Relaxed surfaces of CaTiN2 (Pmmn)

Miller indices refer to the conventional cell with roughly a = 3.6 Å, b = 3.9 Å, c = 7.5 Å. A slab's termination, or an adsorbate's site, needn't be the most stable one. Unless it was free, the lattice is the bulk crystal's, which may come from another functional.

A (001) slab (6 Ca, 12 N and 6 Ti atoms), relaxed in r2SCAN with the first 8 atoms held:
24
Lattice="3.6322 0 0 0 3.9053 0 0 0 35.3478" pbc="T T F"
Ca 0.908 0.976 15.041
N 2.724 2.929 15.142
Ti 2.724 2.929 16.977
N 2.724 0.976 17.486
N 0.908 2.929 17.861
Ti 0.908 0.976 18.371
N 0.908 0.976 20.205
Ca 2.724 2.929 20.307
Ca 0.908 0.976 7.542
N 2.724 2.929 7.621
Ti 2.724 2.929 9.445
N 2.724 0.976 9.947
N 0.908 2.929 10.337
Ti 0.908 0.976 10.844
N 0.908 0.976 12.677
Ca 2.724 2.929 12.774
Ca 0.908 0.976 22.574
N 2.724 2.929 22.671
Ti 2.724 2.929 24.504
N 2.724 0.976 25.01
N 0.908 2.929 25.401
Ti 0.908 0.976 25.903
N 0.908 0.976 27.727
Ca 2.724 2.929 27.806
